Relaxed point defects in Cu3Ta2O8 (P-1)

Each is one defect in a periodic cell, named by the atoms that it adds and removes. Nearby atoms may have rearranged, and its site needn't be the most stable one. Unless it was free, the lattice is the bulk crystal's, which may come from another functional.

One O vacancy (Cu24O63Ta16, net moment 2 μB), relaxed in r2SCAN:
103
Lattice="-4.4332 -9.9369 0.1136 -9.6727 1.6647 5.6893 8.2353 -4.8055 -17.2265" pbc="T T T"
O 5.308 -8.208 -16.254
O 3.138 -13.189 -16.153
O 2.395 -10.458 -15.054
O 4.594 -5.484 -15.104
O -0.347 -10.344 -13.767
O 1.875 -5.387 -13.782
Ta 3.646 -6.052 -13.457
Ta 1.401 -11.036 -13.424
Cu -1.238 -8.867 -12.892
Cu 1.046 -3.9 -12.847
O 2.157 -9.685 -12.386
O 4.434 -4.726 -12.428
O -2.073 -7.263 -12.093
O 0.946 -12.27 -11.964
O -4.243 -12.23 -11.984
O 3.169 -7.333 -12.028
Cu 1.499 -8.121 -11.483
Cu -1.425 -3.136 -11.518
Cu -0.672 -13.092 -11.384
O 2.15 -3.971 -10.915
O -0.19 -8.916 -10.833
O 0.989 -6.566 -10.564
O -1.317 -11.529 -10.427
Cu -1.015 -7.268 -10.182
Cu -3.083 -12.327 -9.94
Ta -5.758 -10.167 -9.457
Ta -0.356 -10.229 -9.477
Ta 1.704 -5.272 -9.485
Ta -3.553 -5.221 -9.521
O 0.15 -3.852 -9.373
O -1.813 -5.897 -9.166
O -3.968 -10.818 -9.056
O -1.591 -10.364 -8.051
O 0.475 -8.761 -8.063
O 2.665 -3.816 -8.13
O -2.616 -3.743 -8.104
O -4.861 -8.712 -8.046
O -4.523 -5.786 -7.887
O 0.698 -5.824 -7.867
O -6.736 -10.75 -7.832
Ta -0.857 -4.433 -7.782
Ta -3.233 -9.58 -7.472
Cu -0.482 -7.307 -7.197
Cu -3.444 -2.276 -7.171
Cu -5.691 -7.255 -7.116
O -2.302 -8.061 -6.874
O -0.149 -3.105 -6.688
Cu 1.787 -3.081 -6.583
O -1.313 -5.733 -6.346
O -3.606 -10.534 -5.972
Cu -2.949 -6.568 -5.815
Cu -0.744 -1.602 -5.69
O -4.543 -7.434 -5.165
O -2.359 -2.465 -5.212
O -3.596 -5.047 -4.792
O -5.867 -9.988 -4.651
Cu -5.397 -5.808 -4.382
Cu -0.234 -5.834 -4.371
Cu -7.599 -10.822 -4.291
Cu -2.382 -10.793 -4.188
Ta -2.813 -3.723 -3.76
Ta -5.013 -8.642 -3.682
O -4.318 -2.311 -3.662
O -6.522 -7.248 -3.568
O 0.869 -2.333 -3.588
O -1.361 -7.288 -3.548
O -6.22 -4.334 -3.456
O -8.397 -9.346 -3.376
O -1.048 -4.361 -3.419
O -3.272 -9.318 -3.289
O -4.087 -7.154 -2.259
O -1.873 -2.177 -2.335
O -3.759 -4.252 -2.105
O -5.983 -9.186 -2.022
Ta -0.139 -2.853 -1.976
Ta -5.296 -2.842 -2.029
Ta -2.343 -7.861 -1.909
Ta -7.468 -7.781 -1.913
Cu -2.722 -0.71 -1.397
Cu -4.932 -5.678 -1.349
O -4.508 -1.488 -1.008
O -6.69 -6.47 -0.871
O -5.796 -4.075 -0.572
O -8.011 -9.039 -0.504
Cu -7.41 -4.917 0.026
Cu -2.264 -4.932 -0.011
Cu -5.172 0.037 -0.014
O -9.035 -5.761 0.573
O -3.839 -5.804 0.619
O -6.789 -0.796 0.572
O -1.624 -0.823 0.576
O -10.291 -8.344 1.011
O -8.09 -3.366 0.969
Cu -4.691 -4.196 1.404
Cu -6.896 -9.164 1.475
Ta -9.51 -7.001 2.036
Ta -7.293 -2.066 2.058
O -5.538 -2.74 2.346
O -7.751 -7.687 2.378
O -10.482 -7.579 3.672
O -8.271 -2.629 3.653
O -11.221 -4.844 4.805
O -8.999 0.12 4.753
